Relaxed structures from a DFT study of CHCHCHCC adsorbed on Mo(111)

They can include metastable forms and reference structures, such as a clean host or a free molecule. Learned potentials proposed many of the starting structures, and made any amorphous part.

A slab (C5H3Mo84), relaxed in rev-vdW-DF2 with the first 42 atoms held:
92
Lattice="11.7814 0 0 -5.8907 10.203 0 0 0 25" pbc="T T F"
Mo 9.257 0.486 6
Mo 1.683 1.943 6
Mo 5.891 3.401 6
Mo -1.683 4.859 6
Mo 2.525 6.316 6
Mo 6.732 7.774 6
Mo -0.841 9.231 6
Mo 6.732 0.972 6.909
Mo -0.841 2.429 6.909
Mo 3.366 3.887 6.909
Mo 7.574 5.344 6.909
Mo 0 6.802 6.909
Mo 4.208 8.26 6.909
Mo -3.366 9.717 6.909
Mo 0 0 7.818
Mo 4.208 1.458 7.818
Mo 8.415 2.915 7.818
Mo 0.842 4.373 7.818
Mo 5.049 5.83 7.818
Mo -2.525 7.288 7.818
Mo 1.683 8.745 7.818
Mo 9.257 0.486 8.727
Mo 1.683 1.943 8.727
Mo 5.891 3.401 8.727
Mo -1.683 4.859 8.727
Mo 2.525 6.316 8.727
Mo 6.732 7.774 8.727
Mo -0.841 9.231 8.727
Mo 6.732 0.972 9.636
Mo -0.841 2.429 9.636
Mo 3.366 3.887 9.636
Mo 7.574 5.344 9.636
Mo 0 6.802 9.636
Mo 4.208 8.26 9.636
Mo -3.366 9.717 9.636
Mo 0 0 10.545
Mo 4.208 1.458 10.545
Mo 8.415 2.915 10.545
Mo 0.842 4.373 10.545
Mo 5.049 5.83 10.545
Mo -2.525 7.288 10.545
Mo 1.683 8.745 10.545
Mo 9.258 0.475 11.468
Mo 1.684 1.953 11.471
Mo 5.893 3.394 11.469
Mo -1.684 4.865 11.465
Mo 2.524 6.318 11.46
Mo 6.728 7.777 11.464
Mo -0.843 9.234 11.467
Mo 6.733 0.968 12.388
Mo -0.84 2.423 12.398
Mo 3.361 3.895 12.372
Mo 7.576 5.345 12.379
Mo -0.006 6.797 12.39
Mo 4.21 8.251 12.401
Mo -3.365 9.724 12.399
Mo 4.197 1.476 13.305
Mo 8.424 2.898 13.289
Mo 0.844 4.385 13.296
Mo 5.039 5.801 13.28
Mo -2.556 7.3 13.29
Mo 1.674 8.729 13.307
Mo -5.887 10.196 13.301
Mo 5.913 3.413 14.191
Mo 2.579 6.337 14.238
Mo 9.255 0.471 14.273
Mo 1.675 1.954 14.277
Mo -1.693 4.84 14.252
Mo 6.706 7.738 14.273
Mo -0.847 9.271 14.257
Mo 6.739 0.985 15.014
Mo -0.849 2.416 15.03
Mo 7.599 5.33 15.016
Mo -0.148 6.828 15.041
Mo -3.346 9.74 15.026
Mo 3.352 3.842 15.116
Mo 4.264 8.3 15.052
Mo 0.024 0.002 15.764
Mo 4.25 1.5 15.805
Mo 8.44 2.902 15.751
Mo 0.842 4.432 15.784
Mo -2.593 7.319 15.771
Mo 1.691 8.673 15.772
Mo 5.106 5.821 15.863
C 1.595 6.503 16.203
C 2.637 5.571 16.534
C 4.63 3.657 16.86
H 5.466 2.946 17.092
C 3.57 5.722 17.628
C 4.508 4.678 17.842
H 3.46 6.543 18.341
H 5.168 4.715 18.716

A slab (C5H3Mo84), relaxed in rev-vdW-DF2 with the first 42 atoms held:
92
Lattice="11.7814 0 0 -5.8907 10.203 0 0 0 25" pbc="T T F"
Mo 9.257 0.486 6
Mo 1.683 1.943 6
Mo 5.891 3.401 6
Mo -1.683 4.859 6
Mo 2.525 6.316 6
Mo 6.732 7.774 6
Mo -0.841 9.231 6
Mo 6.732 0.972 6.909
Mo -0.841 2.429 6.909
Mo 3.366 3.887 6.909
Mo 7.574 5.344 6.909
Mo 0 6.802 6.909
Mo 4.208 8.26 6.909
Mo -3.366 9.717 6.909
Mo 0 0 7.818
Mo 4.208 1.458 7.818
Mo 8.415 2.915 7.818
Mo 0.842 4.373 7.818
Mo 5.049 5.83 7.818
Mo -2.525 7.288 7.818
Mo 1.683 8.745 7.818
Mo 9.257 0.486 8.727
Mo 1.683 1.943 8.727
Mo 5.891 3.401 8.727
Mo -1.683 4.859 8.727
Mo 2.525 6.316 8.727
Mo 6.732 7.774 8.727
Mo -0.841 9.231 8.727
Mo 6.732 0.972 9.636
Mo -0.841 2.429 9.636
Mo 3.366 3.887 9.636
Mo 7.574 5.344 9.636
Mo 0 6.802 9.636
Mo 4.208 8.26 9.636
Mo -3.366 9.717 9.636
Mo 0 0 10.545
Mo 4.208 1.458 10.545
Mo 8.415 2.915 10.545
Mo 0.842 4.373 10.545
Mo 5.049 5.83 10.545
Mo -2.525 7.288 10.545
Mo 1.683 8.745 10.545
Mo 9.258 0.496 11.469
Mo 1.683 1.935 11.46
Mo 5.893 3.402 11.466
Mo -1.685 4.861 11.461
Mo 2.519 6.318 11.455
Mo 6.735 7.77 11.468
Mo -0.842 9.227 11.473
Mo 6.733 0.971 12.403
Mo -0.833 2.427 12.361
Mo 3.371 3.878 12.387
Mo 7.573 5.335 12.391
Mo -0.003 6.79 12.401
Mo 4.207 8.261 12.385
Mo -3.365 9.709 12.398
Mo 11.775 0.007 13.304
Mo 4.205 1.446 13.301
Mo 8.433 2.93 13.309
Mo 0.848 4.357 13.261
Mo 5.019 5.836 13.287
Mo -2.531 7.273 13.314
Mo 1.672 8.744 13.296
Mo 9.236 0.498 14.241
Mo 1.696 1.959 14.25
Mo 5.873 3.37 14.247
Mo -1.641 4.814 14.226
Mo 2.504 6.291 14.244
Mo 6.73 7.797 14.255
Mo -0.857 9.222 14.272
Mo 6.748 0.984 15.032
Mo 3.363 3.868 15.022
Mo 7.433 5.358 15.041
Mo 4.194 8.268 15.005
Mo -3.384 9.729 15.04
Mo -0.802 2.36 15.075
Mo 0.041 6.839 15.071
Mo 4.211 1.437 15.754
Mo 0.831 4.372 15.805
Mo 4.975 5.845 15.762
Mo -2.477 7.217 15.804
Mo 1.691 8.761 15.756
Mo 5.878 10.152 15.783
Mo 8.494 2.979 15.87
C -2.611 5.046 16.172
C -1.289 5.476 16.559
C 10.148 2.493 17.179
C -0.509 4.754 17.561
H 10.038 1.521 17.697
C -0.687 3.359 17.794
H 0.121 5.321 18.257
H -0.049 2.942 18.587
